Relaxed point defects in Ti2As (I4/mmm)

Each is one defect in a periodic cell, named by the atoms that it adds and removes. Nearby atoms may have rearranged, and its site needn't be the most stable one. Unless it was free, the lattice is the bulk crystal's, which may come from another functional.

One interstitial He atom (As18HeTi36), relaxed in r2SCAN with the lattice free:
55
Lattice="-5.5015 -5.5389 7.0577 -5.5014 5.5388 7.0579 -5.5531 -5.539 -7.098" pbc="T T T"
He -5.964 -3.705 -3.346
Ti -7.548 -3.705 -2.504
As -9.224 -5.59 -1.949
As -9.224 -1.82 -1.948
As -5.476 -1.799 -1.939
Ti -11.043 -9.243 0.013
Ti -9.194 -7.403 0.009
Ti -11.037 -5.555 -0.001
Ti -7.352 -5.548 -0.026
Ti -9.201 -3.705 -0.026
Ti -5.495 -3.705 -0.04
Ti -11.037 -1.855 -0.001
Ti -7.352 -1.862 -0.026
Ti -3.658 -1.854 0.002
Ti -9.194 -0.007 0.01
Ti -5.516 -0.01 -0.005
Ti -1.83 -0.018 0.007
As -9.161 -5.524 1.922
As -9.161 -1.885 1.922
As -5.508 -1.866 1.929
Ti -11.008 -7.245 2.457
Ti -11.033 -3.705 2.489
Ti -7.334 -3.705 2.515
Ti -11.008 -0.164 2.457
Ti -7.349 -0.023 2.516
Ti -3.686 -0.028 2.532
Ti -12.868 -5.549 4.521
Ti -9.143 -5.521 4.531
Ti -12.868 -1.861 4.521
Ti -9.143 -1.888 4.531
Ti -5.481 -1.876 4.546
Ti -9.012 1.834 4.578
Ti -5.461 1.834 4.561
As -14.704 -3.705 5.114
As -11.021 -3.705 5.103
As -7.316 -3.705 5.131
As -10.977 -0.072 5.118
As -7.303 -0.037 5.124
As -7.303 3.705 5.124
Ti -9.187 -3.705 7.046
Ti -12.86 -3.705 7.064
Ti -11.018 -1.862 7.053
Ti -7.332 -1.853 7.065
Ti -9.16 -0.017 7.06
Ti -7.323 1.834 7.055
As -7.418 -3.705 8.95
As -14.715 -3.705 9.04
As -11.019 -3.705 9.001
As -11.01 -0.005 8.987
As -7.347 0.003 9.015
As -7.347 3.665 9.015
Ti -12.851 -1.848 9.574
Ti -9.188 -1.844 9.59
Ti -9.183 1.834 9.592
Ti -10.982 0.005 11.604
